Crystal record: MgIn2SeSTe2 (Pc)

MgIn2SeSTe2 was derived from MgIn2Se2Te2 (C2; itself a constructed crystal) by replacing 50% of the Se by S in an ordered pattern, then rearranging the Mg and In atoms into a pattern of space group Pc.

How was it computed?
Our DFT code relaxed the cell in HSE06, with our DFT code's soft PAW datasets, plane waves to 420 eV, Gaussian smearing of 0.02 eV. A copy was also relaxed with r2SCAN (our DFT code).

Computing times, on virtual CPUs of a shared AMD EPYC server
Method | k-points | One run
HSE06 (our DFT code) | 4×4×3 | 2 min on 6 CPUs
HSE06 (VASP) | 2×2×2 | not given
r2SCAN (our DFT code) | 4×4×3 | 2.5 min on 2 CPUs
r2SCAN+SOC (our DFT code) | 4×4×3 | 3.3 min on 4 CPUs
HLE17 (VASP) | 4×4×3 | not given
PBE0+SOC (our DFT code) | 2×2×2 | 4 min on 6 CPUs
One run is the wall time to compute the 14-atom cell from scratch, at fixed geometry with those k-points, plus any analysis of its bands, orbitals and charges, which differs between methods. Semilocal runs correct the energies, forces and stresses of HSE06 (VASP) for a coarse k-mesh, and a single run's time leaves them out.

Spin-orbit coupling is left out of the properties listed below, though the crystal holds Te. The formation energy's elemental references include the S8 molecule.

Where are the atoms?
The crystal is monoclinic, Pc (No. 7), with a = 7.363 Å, b = 8.491 Å, c = 8.861 Å, β = 126.4°. Its sites are Mg 2a (0.999, 0.507, 0.499); In 2a (0.000, 0.004, 0.999), 2a (0.466, 0.746, 0.487); S 2a (0.232, 0.248, 0.107); Se 2a (0.250, 0.248, 0.621); Te 2a (0.708, 0.031, 0.604), 2a (0.719, 0.522, 0.110).

What does the calculation predict?
Property | Method and value
Band gap (eV) | HSE06 gives 1.77, r2SCAN gives 1.41
Formation energy (eV/atom) | HSE06 gives −0.739, r2SCAN gives −0.778
Volume per atom (Å³) | HSE06 gives 31.85, r2SCAN gives 31.77
Harmonic-mean electron mass (m_e) | r2SCAN gives 0.205

In HSE06 the gap is direct in this ordered cell; the valence edge is mainly Te p. LDA in the program GPAW disagrees on the band gap, giving 0.82 eV. PBE0 typically makes a semiconductor's gap 0.5 eV too wide. The hybrid PBE0+SOC in our DFT code disagrees on the band gap, giving 2.30 eV.

What is known of its stability?
At 0 K, the machine-learned potential MACE-MPA-0+D3(BJ) finds no imaginary vibration at the zone centre. In HSE06 another ordering, of space group P1, lies 12 meV/atom lower.